Relaxed point defects in KGaAs4 (Pnma)

Each is one defect in a periodic cell, named by the atoms that it adds and removes. Nearby atoms may have rearranged, and its site needn't be the most stable one. Unless it was free, the lattice is the bulk crystal's, which may come from another functional.

K in place of one As atom (As47Ga12K13, charge -2), relaxed in r2SCAN:
72
Lattice="9.8199 0 0 0 11.3372 0 0 0 16.6775" pbc="T T T"
As 9.468 0.968 0.838
As 9.52 4.819 0.767
As 9.567 8.547 0.774
K 6.627 10.208 0.82
K 6.686 3.112 0.871
K 6.724 6.721 1.305
As 3.333 10.459 1.603
As 3.24 2.865 1.839
As 3.254 6.675 1.832
Ga 1.832 0.873 2.188
Ga 1.761 4.759 2.222
Ga 1.862 8.663 2.17
K 6.051 1.023 3.176
As 5.685 4.792 3.791
As 5.839 8.726 3.932
As 9.07 2.741 4.12
As 4.244 6.789 4.088
As 3.941 3.179 4.186
As 9.07 6.629 4.228
As 9.12 10.41 4.363
As 0.943 0.941 4.513
As 0.84 4.678 4.503
As 0.916 8.51 4.489
As 4.615 10.47 5.202
Ga 6.606 4.613 6.056
Ga 6.848 8.337 6.158
Ga 6.5 0.452 6.278
As 7.899 2.546 6.275
As 8.259 6.388 6.539
As 8.348 10.225 6.694
K 1.86 2.832 7.12
K 2.03 6.617 7.076
K 1.84 10.407 7.226
As 4.698 8.725 7.315
As 4.701 4.655 7.669
As 4.706 0.96 7.856
As 5.265 6.503 9.159
As 5.213 10.289 9.186
As 5.302 2.883 9.298
K 8.028 0.903 9.449
K 8.085 4.66 9.406
K 8.019 8.401 9.479
As 1.735 0.938 10.128
As 1.704 4.699 10.099
As 1.704 8.451 10.115
Ga 3.252 6.561 10.517
Ga 3.213 2.844 10.599
Ga 3.176 10.333 10.573
As 8.976 2.827 12.104
As 8.96 6.593 12.089
As 8.97 10.391 12.09
As 0.783 0.918 12.391
As 0.78 4.706 12.368
As 0.765 8.469 12.369
As 5.584 0.957 12.587
As 5.608 4.735 12.598
As 5.601 8.487 12.565
As 3.981 2.867 12.949
As 3.975 6.624 12.897
As 3.985 10.393 12.906
Ga 8.092 2.857 14.41
Ga 8.116 6.63 14.399
Ga 8.085 10.41 14.396
As 6.59 0.964 14.822
As 6.617 4.764 14.84
As 6.606 8.494 14.791
K 3.037 0.97 15.536
K 3.049 8.551 15.53
K 3.083 4.767 15.606
As 0.275 6.67 15.878
As 0.215 10.458 15.913
As 0.213 2.859 15.962

K in place of one As atom (As47Ga12K13, charge +1, atomic moments summing to 0.5 μB), loosely relaxed in r2SCAN:
72
Lattice="9.8199 0 0 0 11.3372 0 0 0 16.6775" pbc="T T T"
K 6.617 3.007 0.843
As 9.495 4.745 0.755
As 9.506 8.479 0.767
K 6.621 10.213 0.848
As 9.466 0.945 0.858
K 6.668 6.615 1.156
As 3.215 6.603 1.803
As 3.215 10.397 1.847
As 3.216 2.841 1.854
Ga 1.679 4.734 2.222
Ga 1.7 8.487 2.227
Ga 1.718 0.95 2.27
K 6.378 0.93 3.527
As 5.774 4.637 3.73
As 5.723 8.576 3.748
As 4.23 6.579 4.035
As 3.977 3.074 4.16
As 8.977 6.635 4.199
As 3.96 10.181 4.158
As 9.094 2.794 4.279
As 9.132 10.429 4.284
As 0.805 4.75 4.535
As 0.848 8.471 4.549
As 0.933 0.943 4.613
Ga 6.576 4.754 6.056
Ga 6.565 8.479 6.056
As 8.087 6.621 6.48
As 8.148 10.308 6.544
As 8.158 2.929 6.558
Ga 6.853 0.954 6.656
K 1.812 2.873 7.198
K 1.782 6.603 7.188
K 1.799 10.359 7.214
As 4.649 0.947 7.596
As 4.615 4.731 7.568
As 4.613 8.502 7.577
As 5.245 2.86 9.114
As 5.246 6.611 9.088
As 5.245 10.369 9.118
K 8.081 4.751 9.495
K 8.08 8.492 9.491
K 8.071 0.949 9.738
As 1.75 0.94 10.134
As 1.75 4.723 10.135
As 1.751 8.494 10.136
Ga 3.23 2.834 10.574
Ga 3.249 6.608 10.558
Ga 3.231 10.385 10.575
As 9.053 2.861 12.148
As 9.044 6.623 12.101
As 9.06 10.382 12.15
As 0.847 0.94 12.418
As 0.849 4.733 12.417
As 0.853 8.48 12.419
As 5.708 4.712 12.541
As 5.703 8.497 12.54
As 5.7 0.935 12.572
As 4.091 2.842 12.879
As 4.097 6.617 12.873
As 4.088 10.396 12.882
Ga 8.141 2.845 14.424
Ga 8.158 6.619 14.391
Ga 8.146 10.38 14.425
As 6.654 0.941 14.821
As 6.65 4.751 14.793
As 6.645 8.478 14.793
K 3.099 0.951 15.512
K 3.102 4.726 15.513
K 3.109 8.502 15.516
As 0.3 6.614 15.896
As 0.257 2.807 15.97
As 0.262 10.415 15.976

K in place of one As atom (As47Ga12K13, charge -1, atomic moments summing to 0.5 μB), relaxed in r2SCAN:
72
Lattice="9.8199 0 0 0 11.3372 0 0 0 16.6775" pbc="T T T"
As 9.549 4.815 0.726
As 9.622 8.55 0.75
As 9.523 0.975 0.801
K 6.719 3.163 0.773
K 6.726 10.208 0.973
K 6.746 6.687 1.302
As 3.23 2.863 1.875
As 3.239 6.659 1.858
As 3.36 10.467 1.9
Ga 1.738 4.748 2.231
Ga 1.831 8.614 2.247
Ga 1.788 0.923 2.25
K 6.271 1.341 3.098
As 5.623 4.74 3.796
As 5.855 8.606 3.897
As 4.211 6.739 4.116
As 9.057 2.774 4.15
As 3.889 3.112 4.241
As 9.003 6.611 4.229
As 9.04 10.389 4.319
As 0.862 0.924 4.548
As 0.821 4.697 4.522
As 0.83 8.487 4.521
As 4.54 10.541 4.652
Ga 6.572 4.608 6.044
Ga 6.376 0.457 6.116
Ga 6.734 8.353 6.171
As 7.841 2.537 6.273
As 8.178 6.415 6.539
As 8.228 10.251 6.64
K 1.765 2.817 7.146
K 1.875 6.586 7.111
K 1.872 10.343 7.146
As 4.64 4.661 7.63
As 4.686 8.47 7.584
As 4.596 0.903 7.728
As 5.238 6.545 9.148
As 5.259 2.833 9.21
As 5.219 10.318 9.186
K 8.04 0.907 9.407
K 8.071 4.657 9.407
K 8.054 8.439 9.464
As 1.748 0.933 10.135
As 1.728 4.711 10.132
As 1.722 8.478 10.124
Ga 3.225 2.834 10.603
Ga 3.227 6.595 10.579
Ga 3.203 10.353 10.605
As 8.982 2.828 12.083
As 8.973 6.608 12.068
As 8.972 10.402 12.084
As 0.786 0.929 12.389
As 0.777 4.709 12.387
As 0.769 8.483 12.379
As 5.635 0.954 12.617
As 5.645 4.729 12.563
As 5.642 8.509 12.599
As 4.026 2.861 12.946
As 4.031 6.628 12.923
As 4.022 10.406 12.942
Ga 8.132 2.858 14.388
Ga 8.164 6.655 14.388
Ga 8.135 10.403 14.406
As 6.659 4.785 14.785
As 6.643 8.503 14.833
As 6.645 0.959 14.854
K 3.14 0.97 15.627
K 3.132 4.766 15.608
K 3.156 8.561 15.629
As 0.278 2.863 15.923
As 0.34 6.674 15.857
As 0.294 10.458 15.897

Ga in place of one K atom (As48Ga13K11, charge +2), relaxed in r2SCAN:
72
Lattice="9.8199 0 0 0 11.3372 0 0 0 16.6775" pbc="T T T"
As 9.519 1.056 0.824
As 9.513 4.611 0.831
As 9.472 8.497 0.856
K 6.604 6.47 1.01
K 6.603 10.543 1.011
As 3.16 6.613 1.727
As 3.164 10.399 1.737
As 3.216 2.836 1.775
Ga 7.589 2.843 2.187
Ga 1.741 0.974 2.287
Ga 1.737 4.705 2.283
Ga 1.715 8.509 2.268
As 5.846 1.039 3.734
As 5.854 4.604 3.731
As 5.844 8.504 3.662
As 4.249 6.605 3.913
As 4.24 10.423 3.933
As 4.165 2.842 4.022
As 9.061 6.626 4.244
As 9.062 10.4 4.244
As 9.166 2.845 4.402
As 0.903 0.897 4.593
As 0.908 4.766 4.592
As 0.858 8.501 4.57
Ga 6.587 8.503 6.024
Ga 6.623 0.939 6.09
Ga 6.627 4.72 6.087
As 8.081 6.628 6.488
As 8.088 10.378 6.491
As 8.096 2.83 6.588
K 1.755 2.825 7.273
K 1.719 6.62 7.281
K 1.723 10.374 7.281
As 4.582 0.929 7.496
As 4.579 4.718 7.491
As 4.581 8.492 7.484
As 5.161 2.826 9.015
As 5.154 6.605 9.021
As 5.159 10.372 9.027
K 7.997 0.926 9.527
K 7.999 4.732 9.526
K 7.996 8.496 9.498
As 1.69 0.94 10.154
As 1.689 4.717 10.151
As 1.696 8.501 10.168
Ga 3.187 2.834 10.553
Ga 3.184 6.607 10.555
Ga 3.191 10.396 10.555
As 8.984 2.841 12.131
As 8.999 6.626 12.142
As 9 10.393 12.143
As 0.786 0.942 12.434
As 0.786 4.709 12.431
As 0.796 8.493 12.443
As 5.678 0.937 12.523
As 5.677 4.719 12.53
As 5.662 8.496 12.558
As 4.066 2.842 12.844
As 4.054 6.616 12.851
As 4.058 10.41 12.854
Ga 8.05 2.833 14.412
Ga 8.049 6.603 14.404
Ga 8.034 10.401 14.398
As 6.568 0.957 14.808
As 6.576 4.711 14.81
As 6.578 8.5 14.832
K 3.005 8.504 15.447
K 3.13 0.957 15.491
K 3.135 4.71 15.484
As 0.235 2.834 15.905
As 0.137 6.585 16.013
As 0.12 10.417 16.016

Ga in place of one K atom (As48Ga13K11, charge -2), loosely relaxed in r2SCAN:
72
Lattice="9.8199 0 0 0 11.3372 0 0 0 16.6775" pbc="T T T"
As 9.415 8.524 0.724
As 9.312 1.055 0.918
As 9.392 4.628 0.872
K 6.586 6.483 1.073
K 6.576 10.506 1.079
As 3.151 2.828 1.777
As 3.093 6.635 1.797
As 3.101 10.413 1.791
Ga 1.606 0.99 2.249
Ga 1.656 4.696 2.246
Ga 1.604 8.513 2.205
Ga 7.661 2.826 2.404
As 5.912 4.549 3.639
As 5.871 1.042 3.716
As 5.677 8.475 3.691
As 4.194 2.837 3.997
As 4.174 10.399 4.014
As 3.978 6.736 4.084
As 9.074 6.596 4.257
As 9.035 10.445 4.253
As 9.222 2.83 4.507
As 0.859 8.502 4.546
As 0.948 0.877 4.63
As 0.953 4.779 4.615
Ga 6.635 4.674 6.001
Ga 6.58 8.488 5.989
Ga 6.639 0.97 6.07
As 8.067 6.605 6.491
As 8.066 10.372 6.503
As 8.115 2.833 6.693
K 1.809 2.832 7.225
K 1.773 6.641 7.184
K 1.782 10.354 7.196
As 4.603 0.94 7.509
As 4.608 4.716 7.479
As 4.597 8.497 7.507
As 5.168 2.834 9.044
As 5.195 6.6 9.037
As 5.19 10.38 9.047
K 8.026 8.489 9.425
K 8 0.934 9.497
K 7.999 4.727 9.503
As 1.692 0.933 10.118
As 1.685 4.71 10.123
As 1.704 8.484 10.092
Ga 3.188 2.826 10.542
Ga 3.2 6.596 10.522
Ga 3.193 10.377 10.53
As 8.956 2.83 12.141
As 8.962 6.617 12.113
As 8.962 10.374 12.081
As 0.757 0.915 12.389
As 0.76 4.708 12.402
As 0.775 8.486 12.383
As 5.677 0.917 12.546
As 5.671 4.707 12.543
As 5.667 8.48 12.566
As 4.041 6.605 12.843
As 4.042 10.389 12.848
As 4.051 2.827 12.852
Ga 8.11 6.595 14.44
Ga 8.145 10.361 14.425
Ga 8.076 2.82 14.479
As 6.604 0.91 14.811
As 6.58 4.709 14.813
As 6.607 8.49 14.83
K 3.088 0.942 15.546
K 3.057 8.477 15.517
K 3.087 4.703 15.553
As 0.287 10.305 15.876
As 0.183 2.816 16.022
As 0.218 6.607 15.97

Ga in place of one K atom (As48Ga13K11, charge +1, atomic moments summing to 0.6 μB), relaxed in r2SCAN:
72
Lattice="9.8199 0 0 0 11.3372 0 0 0 16.6775" pbc="T T T"
As 9.506 1.018 0.82
As 9.501 4.643 0.826
As 9.46 8.499 0.835
K 6.603 6.476 1.02
K 6.603 10.533 1.02
As 3.155 6.618 1.748
As 3.214 2.834 1.778
As 3.164 10.391 1.756
Ga 7.523 2.842 2.127
Ga 1.729 0.968 2.267
Ga 1.727 4.702 2.265
Ga 1.691 8.506 2.253
As 5.839 1.009 3.732
As 5.829 4.645 3.735
As 5.826 8.499 3.674
As 4.169 2.838 4.026
As 4.207 6.616 3.96
As 4.219 10.404 3.967
As 9.065 6.622 4.258
As 9.061 10.399 4.255
As 9.141 2.843 4.376
As 0.898 0.907 4.584
As 0.904 4.75 4.585
As 0.863 8.499 4.572
Ga 6.591 8.505 6.032
Ga 6.615 0.939 6.088
Ga 6.615 4.73 6.086
As 8.086 6.628 6.505
As 8.089 10.382 6.504
As 8.085 2.835 6.574
K 1.758 2.826 7.26
K 1.728 6.619 7.263
K 1.73 10.378 7.265
As 4.582 0.937 7.506
As 4.58 4.723 7.503
As 4.58 8.498 7.492
As 5.172 2.83 9.032
As 5.17 6.612 9.032
As 5.172 10.378 9.034
K 8.002 0.936 9.521
K 8.001 4.732 9.523
K 8.006 8.501 9.496
As 1.688 0.941 10.146
As 1.686 4.717 10.143
As 1.696 8.499 10.154
Ga 3.188 2.832 10.543
Ga 3.189 6.604 10.543
Ga 3.191 10.394 10.542
As 8.982 2.839 12.137
As 8.992 6.624 12.142
As 8.993 10.392 12.14
As 0.786 0.936 12.427
As 0.786 4.709 12.425
As 0.794 8.491 12.432
As 5.68 0.934 12.531
As 5.683 4.718 12.535
As 5.67 8.493 12.559
As 4.065 2.842 12.84
As 4.056 6.614 12.845
As 4.057 10.405 12.845
Ga 8.068 2.833 14.435
Ga 8.068 6.602 14.422
Ga 8.058 10.405 14.417
As 6.576 0.957 14.812
As 6.582 4.712 14.815
As 6.589 8.501 14.833
K 3.139 0.961 15.501
K 3.137 4.71 15.498
K 3.034 8.506 15.457
As 0.246 2.831 15.921
As 0.183 6.597 15.991
As 0.175 10.4 15.983

Ga in place of one K atom (As48Ga13K11, charge -1, atomic moments summing to 0.5 μB), relaxed in r2SCAN:
72
Lattice="9.8199 0 0 0 11.3372 0 0 0 16.6775" pbc="T T T"
As 9.419 4.642 0.845
As 9.429 8.501 0.776
As 9.399 1.008 0.857
K 6.585 6.47 1.048
K 6.58 10.512 1.053
As 3.172 2.826 1.774
As 3.113 6.616 1.786
As 3.127 10.392 1.791
Ga 1.654 0.972 2.245
Ga 1.667 4.687 2.242
Ga 1.633 8.503 2.23
Ga 7.562 2.83 2.273
As 5.84 1.012 3.706
As 5.803 4.641 3.697
As 5.734 8.482 3.689
As 4.166 2.823 4.009
As 4.088 6.653 4.039
As 4.164 10.374 4.022
As 9.074 6.596 4.27
As 9.053 10.413 4.259
As 9.176 2.832 4.434
As 0.926 0.887 4.605
As 0.934 4.753 4.602
As 0.857 8.497 4.567
Ga 6.61 4.697 6.04
Ga 6.585 8.497 6.013
Ga 6.617 0.961 6.058
As 8.068 6.61 6.506
As 8.07 10.384 6.504
As 8.092 2.833 6.63
K 1.783 2.824 7.238
K 1.755 6.623 7.216
K 1.76 10.366 7.222
As 4.596 0.94 7.507
As 4.594 4.718 7.503
As 4.587 8.497 7.502
As 5.17 2.828 9.048
As 5.185 6.607 9.04
As 5.183 10.38 9.04
K 8.002 0.936 9.503
K 8 4.726 9.507
K 8.019 8.496 9.46
As 1.689 0.936 10.129
As 1.685 4.711 10.131
As 1.699 8.488 10.116
Ga 3.188 2.826 10.545
Ga 3.194 6.597 10.531
Ga 3.192 10.382 10.531
As 8.967 2.832 12.144
As 8.973 6.619 12.128
As 8.973 10.38 12.119
As 0.771 0.922 12.407
As 0.77 4.708 12.412
As 0.784 8.486 12.401
As 5.681 0.919 12.542
As 5.681 4.711 12.542
As 5.674 8.484 12.567
As 4.063 2.832 12.848
As 4.052 6.608 12.844
As 4.049 10.393 12.843
Ga 8.099 6.598 14.441
Ga 8.107 10.384 14.438
Ga 8.077 2.825 14.471
As 6.589 0.933 14.816
As 6.582 4.709 14.817
As 6.6 8.492 14.835
K 3.112 0.954 15.534
K 3.105 4.705 15.534
K 3.055 8.497 15.494
As 0.243 10.348 15.94
As 0.216 2.821 15.981
As 0.227 6.614 15.966

Ga in place of one As atom (As47Ga13K12, charge +2), loosely relaxed in r2SCAN:
72
Lattice="9.8199 0 0 0 11.3372 0 0 0 16.6775" pbc="T T T"
As 9.42 0.924 0.676
As 9.428 4.735 0.679
As 9.511 8.502 0.709
K 6.694 2.832 1.12
K 6.66 6.622 1.076
K 6.656 10.372 1.071
As 3.227 6.581 1.79
As 3.224 10.439 1.78
Ga 1.466 0.715 2.188
Ga 1.484 4.941 2.184
Ga 1.664 8.506 2.177
Ga 2.715 2.833 2.961
As 5.693 0.957 3.793
As 5.68 4.697 3.803
As 5.706 8.496 3.75
As 4.087 6.613 4.101
As 4.095 10.41 4.089
As 9.007 2.854 4.246
As 9.055 6.66 4.214
As 9.055 10.394 4.231
As 0.886 8.512 4.521
As 0.855 0.989 4.588
As 0.845 4.697 4.581
As 4.312 2.835 4.76
Ga 6.645 0.895 6.096
Ga 6.641 4.762 6.085
Ga 6.629 8.501 6.055
As 8.086 2.833 6.499
As 8.152 6.639 6.483
As 8.176 10.376 6.499
K 1.808 6.631 7.244
K 1.759 2.834 7.336
K 1.815 10.371 7.253
As 4.636 0.917 7.54
As 4.641 4.747 7.544
As 4.663 8.499 7.561
As 5.223 2.828 9.044
As 5.253 6.621 9.094
As 5.25 10.376 9.09
K 8.056 0.946 9.491
K 8.057 4.721 9.486
K 8.084 8.5 9.48
As 1.751 0.934 10.148
As 1.753 4.721 10.148
As 1.752 8.495 10.148
Ga 3.245 2.828 10.55
Ga 3.248 6.61 10.558
Ga 3.246 10.383 10.559
As 9.023 2.836 12.094
As 9.013 6.612 12.089
As 9.011 10.394 12.087
As 0.812 0.924 12.411
As 0.814 4.711 12.411
As 0.806 8.486 12.409
As 5.735 0.935 12.562
As 5.738 4.711 12.563
As 5.737 8.49 12.563
As 4.12 2.84 12.848
As 4.122 6.62 12.852
As 4.122 10.394 12.851
Ga 8.144 2.83 14.39
Ga 8.12 6.607 14.379
Ga 8.118 10.387 14.376
As 6.649 0.949 14.841
As 6.649 4.709 14.843
As 6.648 8.496 14.838
K 3.111 0.922 15.371
K 3.112 4.755 15.38
K 3.137 8.505 15.429
As 0.324 2.829 15.9
As 0.298 6.613 15.859
As 0.298 10.386 15.855

Ga in place of one As atom (As47Ga13K12, charge +1, atomic moments summing to 0.6 μB), loosely relaxed in r2SCAN:
72
Lattice="9.8199 0 0 0 11.3372 0 0 0 16.6775" pbc="T T T"
As 9.497 0.91 0.701
As 9.499 4.754 0.699
As 9.528 8.502 0.708
K 6.683 6.62 1.099
K 6.686 10.377 1.099
K 6.802 2.833 1.161
As 3.241 6.632 1.789
As 3.245 10.38 1.779
Ga 1.592 0.764 2.196
Ga 1.6 4.894 2.185
Ga 1.677 8.506 2.2
Ga 2.817 2.831 2.685
As 5.758 0.936 3.79
As 5.745 4.72 3.801
As 5.767 8.495 3.778
As 4.134 6.626 4.083
As 4.142 10.401 4.073
As 9.018 2.846 4.229
As 9.003 6.647 4.261
As 8.998 10.381 4.28
As 0.815 4.727 4.544
As 0.836 8.499 4.524
As 0.812 0.925 4.55
As 4.308 2.839 4.584
Ga 6.646 0.906 6.106
Ga 6.645 4.762 6.101
Ga 6.607 8.502 6.112
As 8.103 2.836 6.494
As 8.133 6.642 6.547
As 8.136 10.368 6.562
K 1.768 2.829 7.247
K 1.78 6.619 7.214
K 1.783 10.375 7.22
As 4.619 0.926 7.533
As 4.623 4.739 7.537
As 4.615 8.498 7.575
As 5.207 2.828 9.048
As 5.225 6.612 9.095
As 5.222 10.385 9.091
K 8.047 0.952 9.477
K 8.049 4.719 9.473
K 8.053 8.504 9.487
As 1.731 0.94 10.141
As 1.733 4.719 10.141
As 1.738 8.497 10.145
Ga 3.229 2.83 10.55
Ga 3.229 6.607 10.564
Ga 3.227 10.391 10.563
As 8.995 2.84 12.106
As 8.99 6.613 12.087
As 8.988 10.4 12.087
As 0.791 0.93 12.404
As 0.794 4.713 12.405
As 0.785 8.489 12.404
As 5.711 0.937 12.578
As 5.712 4.712 12.578
As 5.706 8.492 12.57
As 4.091 2.841 12.859
As 4.092 6.619 12.868
As 4.092 10.399 12.866
Ga 8.139 2.833 14.416
Ga 8.114 6.607 14.388
Ga 8.112 10.392 14.387
As 6.637 8.499 14.837
As 6.638 0.951 14.852
As 6.637 4.712 14.852
K 3.102 0.923 15.431
K 3.104 4.753 15.435
K 3.143 8.507 15.466
As 0.302 6.622 15.846
As 0.301 10.381 15.845
As 0.325 2.831 15.899

Ga in place of one As atom (As47Ga13K12, charge -1, atomic moments summing to 0.5 μB), relaxed in r2SCAN:
72
Lattice="9.8199 0 0 0 11.3372 0 0 0 16.6775" pbc="T T T"
Ga 9.63 0.948 0.659
As 9.523 4.719 0.738
As 9.524 8.513 0.735
K 6.711 2.833 1.136
K 6.722 6.61 1.139
K 6.719 10.386 1.139
As 3.18 6.62 1.827
As 3.177 2.815 1.862
As 3.183 10.415 1.862
Ga 1.687 4.714 2.232
Ga 1.683 8.519 2.234
Ga 1.636 0.942 2.287
As 5.761 0.94 3.794
As 5.781 4.731 3.791
As 5.781 8.484 3.79
As 4.152 2.859 4.095
As 4.149 6.621 4.083
As 4.154 10.389 4.097
As 9.061 2.826 4.291
As 9.046 6.623 4.281
As 9.061 10.421 4.293
As 0.871 0.94 4.631
As 0.851 4.718 4.561
As 0.85 8.498 4.563
Ga 6.613 0.946 6.107
Ga 6.62 4.742 6.107
Ga 6.617 8.5 6.106
As 8.092 2.844 6.548
As 8.12 6.623 6.555
As 8.097 10.392 6.553
K 1.78 2.843 7.218
K 1.79 6.609 7.19
K 1.777 10.379 7.22
As 4.607 0.946 7.576
As 4.618 4.731 7.578
As 4.617 8.501 7.58
As 5.203 2.833 9.109
As 5.206 6.612 9.117
As 5.205 10.391 9.11
K 8.042 0.95 9.452
K 8.043 4.734 9.462
K 8.041 8.501 9.468
As 1.712 0.943 10.144
As 1.713 4.716 10.123
As 1.715 8.499 10.121
Ga 3.202 2.832 10.583
Ga 3.195 6.607 10.573
Ga 3.2 10.389 10.579
As 8.949 2.848 12.072
As 8.96 6.618 12.114
As 8.948 10.393 12.074
As 0.739 0.935 12.399
As 0.762 4.706 12.39
As 0.762 8.499 12.385
As 5.677 0.935 12.592
As 5.66 4.725 12.601
As 5.662 8.487 12.605
As 4.051 2.839 12.9
As 4.027 6.623 12.895
As 4.049 10.401 12.897
Ga 8.134 2.85 14.412
Ga 8.134 6.606 14.446
Ga 8.135 10.37 14.413
As 6.655 0.942 14.84
As 6.62 4.72 14.852
As 6.626 8.495 14.854
K 3.089 0.952 15.564
K 3.106 4.728 15.553
K 3.103 8.514 15.552
As 0.291 2.911 15.85
As 0.297 6.612 15.934
As 0.289 10.321 15.851

As in place of one K atom (As49Ga12K11, charge +2), relaxed in r2SCAN:
72
Lattice="9.8199 0 0 0 11.3372 0 0 0 16.6775" pbc="T T T"
As 9.463 0.999 0.869
As 9.474 4.619 0.908
As 9.449 8.509 0.868
K 6.566 6.464 0.966
K 6.56 10.537 0.956
As 3.218 2.82 1.749
As 3.123 6.608 1.709
As 3.147 10.377 1.714
Ga 1.717 0.954 2.233
Ga 1.738 4.673 2.282
Ga 1.689 8.498 2.28
As 7.564 2.903 2.484
As 5.835 8.486 3.622
As 5.922 1.027 3.682
As 5.895 4.545 3.76
As 4.274 6.555 3.853
As 4.235 10.347 3.883
As 4.182 2.776 3.994
As 9.078 6.631 4.264
As 9.069 10.376 4.262
As 9.186 2.859 4.456
As 0.9 0.896 4.559
As 0.921 4.781 4.6
As 0.89 8.493 4.603
Ga 6.57 8.502 6.003
Ga 6.607 0.928 6.07
Ga 6.628 4.741 6.129
As 8.083 6.641 6.502
As 8.074 10.373 6.494
As 8.063 2.824 6.59
K 1.775 2.832 7.296
K 1.687 6.634 7.327
K 1.697 10.391 7.299
As 4.555 8.508 7.442
As 4.569 0.943 7.46
As 4.567 4.74 7.472
As 5.164 2.835 8.996
As 5.163 6.634 8.99
As 5.166 10.382 8.981
K 7.997 8.509 9.541
K 7.995 0.931 9.567
K 7.988 4.747 9.587
As 1.688 0.948 10.147
As 1.687 4.725 10.149
As 1.695 8.511 10.16
Ga 3.193 2.837 10.522
Ga 3.194 6.615 10.522
Ga 3.203 10.403 10.516
As 9.018 2.842 12.172
As 9.024 6.627 12.175
As 9.016 10.395 12.162
As 0.813 0.935 12.44
As 0.82 4.713 12.445
As 0.817 8.5 12.448
As 5.703 0.943 12.505
As 5.702 4.729 12.506
As 5.687 8.501 12.535
As 4.092 2.852 12.802
As 4.077 6.623 12.812
As 4.081 10.418 12.807
Ga 8.061 2.842 14.446
Ga 8.04 6.624 14.422
Ga 8.053 10.411 14.426
As 6.566 0.967 14.798
As 6.569 4.716 14.797
As 6.564 8.516 14.823
K 3.117 0.98 15.433
K 3.096 4.713 15.436
K 3.014 8.523 15.401
As 0.205 2.831 15.984
As 0.159 10.407 16.003
As 0.102 6.576 16.074

As in place of one K atom (As49Ga12K11, charge -2), loosely relaxed in r2SCAN:
72
Lattice="9.8199 0 0 0 11.3372 0 0 0 16.6775" pbc="T T T"
As 9.434 8.482 0.695
As 9.314 0.965 0.845
As 9.354 4.687 0.787
K 6.588 6.445 1.125
K 6.571 10.461 1.135
As 3.107 2.83 1.783
As 3.085 6.601 1.796
As 3.085 10.404 1.779
Ga 1.588 0.964 2.214
Ga 1.587 4.696 2.188
Ga 1.607 8.505 2.183
As 7.763 2.628 2.685
As 5.848 1.055 3.653
As 5.687 4.709 3.72
As 5.511 8.47 3.757
As 4.109 2.848 4.022
As 3.894 6.579 4.12
As 3.978 10.351 4.072
As 9.075 10.448 4.231
As 9.147 6.64 4.261
As 9.245 2.844 4.491
As 0.964 0.866 4.611
As 1.013 4.853 4.589
As 0.924 8.554 4.557
Ga 6.626 0.972 5.992
Ga 6.607 4.735 6.009
Ga 6.565 8.506 5.98
As 8.077 6.637 6.477
As 8.063 10.392 6.466
As 8.07 2.852 6.626
K 1.845 2.851 7.201
K 1.767 6.653 7.202
K 1.798 10.372 7.207
As 4.619 0.947 7.492
As 4.627 4.745 7.536
As 4.623 8.497 7.548
As 5.196 2.825 9.051
As 5.215 6.614 9.094
As 5.207 10.406 9.054
K 8.033 8.505 9.407
K 8.028 0.938 9.452
K 8.018 4.736 9.465
As 1.71 0.938 10.115
As 1.713 4.711 10.119
As 1.728 8.491 10.102
Ga 3.212 2.825 10.547
Ga 3.215 10.389 10.541
Ga 3.211 6.6 10.558
As 8.952 2.832 12.11
As 8.968 6.618 12.086
As 8.961 10.379 12.076
As 0.756 0.923 12.379
As 0.762 4.705 12.387
As 0.775 8.49 12.371
As 5.692 4.708 12.549
As 5.701 0.908 12.551
As 5.686 8.473 12.576
As 4.077 2.822 12.854
As 4.059 6.602 12.873
As 4.064 10.388 12.858
Ga 8.141 6.587 14.425
Ga 8.154 10.365 14.426
Ga 8.094 2.812 14.457
As 6.618 0.908 14.819
As 6.608 4.708 14.815
As 6.635 8.48 14.836
K 3.106 8.484 15.526
K 3.125 0.948 15.559
K 3.12 4.68 15.561
As 0.298 6.597 15.898
As 0.316 10.316 15.872
As 0.203 2.809 15.995

As in place of one K atom (As49Ga12K11, charge +1, atomic moments summing to 0.5 μB), relaxed in r2SCAN:
72
Lattice="9.8199 0 0 0 11.3372 0 0 0 16.6775" pbc="T T T"
As 9.451 0.93 0.813
As 9.44 8.517 0.816
As 9.448 4.607 0.917
K 6.561 6.465 0.994
K 6.573 10.532 0.994
As 3.15 10.385 1.719
As 3.209 2.819 1.763
As 3.124 6.623 1.751
Ga 1.689 0.957 2.213
Ga 1.662 8.5 2.239
Ga 1.728 4.681 2.258
As 7.589 2.82 2.565
As 5.793 8.479 3.641
As 5.935 1.081 3.73
As 5.859 4.628 3.69
As 4.254 10.385 3.878
As 4.187 2.831 4.008
As 4.13 6.661 3.974
As 9.081 6.629 4.26
As 9.051 10.396 4.261
As 9.203 2.834 4.493
As 0.921 0.878 4.566
As 0.927 4.776 4.589
As 0.882 8.509 4.57
Ga 6.575 8.507 6.002
Ga 6.633 0.938 6.107
Ga 6.609 4.737 6.054
As 8.074 6.631 6.493
As 8.086 10.37 6.509
As 8.066 2.848 6.622
K 1.792 2.832 7.283
K 1.711 6.638 7.282
K 1.712 10.384 7.282
As 4.582 0.94 7.479
As 4.578 4.737 7.468
As 4.57 8.512 7.465
As 5.166 2.841 9.007
As 5.17 6.624 9
As 5.178 10.385 9.008
K 8.005 8.5 9.51
K 7.996 0.942 9.554
K 7.991 4.749 9.56
As 1.685 0.947 10.135
As 1.684 4.723 10.138
As 1.699 8.507 10.144
Ga 3.189 2.835 10.522
Ga 3.194 6.611 10.517
Ga 3.199 10.403 10.521
As 8.999 10.394 12.133
As 9.002 2.847 12.158
As 9.01 6.624 12.166
As 0.795 0.934 12.423
As 0.809 4.713 12.432
As 0.804 8.501 12.427
As 5.701 0.937 12.517
As 5.694 4.722 12.511
As 5.688 8.496 12.544
As 4.083 2.845 12.807
As 4.071 6.62 12.814
As 4.076 10.41 12.817
Ga 8.059 6.607 14.437
Ga 8.083 10.404 14.42
Ga 8.07 2.84 14.453
As 6.583 0.955 14.802
As 6.567 4.711 14.796
As 6.587 8.51 14.823
K 3.027 8.495 15.426
K 3.126 0.976 15.458
K 3.103 4.707 15.467
As 0.235 10.361 15.926
As 0.206 2.82 15.988
As 0.132 6.553 16.061
